Relaxed surfaces of V4InGaC2 (P-6m2)

Miller indices refer to the conventional cell with roughly a = 3.0 Å, c = 13.2 Å. A slab's termination, or an adsorbate's site, needn't be the most stable one. Unless it was free, the lattice is the bulk crystal's, which may come from another functional.

A (0001) slab (2 C, 1 Ga, 1 In and 4 V atoms), relaxed in RPBE with the first 3 atoms held:
8
Lattice="3.0027 0 0 -1.5013 2.6004 0 0 0 25.5026" pbc="T T F"
Ga 0 1.734 11.556
V 0 0 13.682
C 1.501 0.867 14.768
V 0 1.734 7.308
C 1.501 0.867 8.312
V 0 0 9.423
V 0 1.734 15.828
In 0 0 18.299

A (0001) slab with O added as an adsorbate (6 C, 3 Ga, 3 In, 1 O and 12 V atoms), relaxed in RPBE with the first 15 atoms held:
25
Lattice="0 5.2008 0 -4.504 2.6004 0 0 0 25.5026" pbc="T T F"
In 0 0 5.954
In -1.501 2.6 5.954
In -3.003 5.201 5.954
V -3.003 1.734 8.424
V 0 1.734 8.424
V -1.501 4.334 8.424
C -1.501 0.867 9.485
C -3.003 3.467 9.485
C 0 3.467 9.485
V 0 0 10.57
V -1.501 2.6 10.57
V -3.003 5.201 10.57
Ga -3.003 1.734 12.697
Ga 0 1.734 12.697
Ga -1.501 4.334 12.697
V -0.002 0.001 14.775
V -1.503 2.602 14.855
V -3.004 5.202 14.855
C -1.515 0.874 15.905
C -2.993 3.475 15.905
C -0.002 3.455 15.905
V -0.002 1.609 16.978
V -3.113 1.797 16.978
V -1.394 4.398 16.978
O -0.001 0.001 18.092

A (0001) slab with O added as an adsorbate (6 C, 3 Ga, 3 In, 1 O and 12 V atoms), relaxed in RPBE with the first 15 atoms held:
25
Lattice="0 5.2008 0 -4.504 2.6004 0 0 0 25.5026" pbc="T T F"
In 0 0 5.954
In -1.501 2.6 5.954
In -3.003 5.201 5.954
V -3.003 1.734 8.424
V 0 1.734 8.424
V -1.501 4.334 8.424
C -1.501 0.867 9.485
C -3.003 3.467 9.485
C 0 3.467 9.485
V 0 0 10.57
V -1.501 2.6 10.57
V -3.003 5.201 10.57
Ga -3.003 1.734 12.697
Ga 0 1.734 12.697
Ga -1.501 4.334 12.697
V -4.448 2.568 14.822
V -1.501 2.666 14.822
V -3.059 5.168 14.822
C -1.501 0.867 15.692
C -3.003 3.467 16.029
C 0 3.467 16.029
V -2.857 1.649 16.958
V -0.146 1.649 16.958
V -1.501 4.503 16.958
O -1.501 0.867 18.167
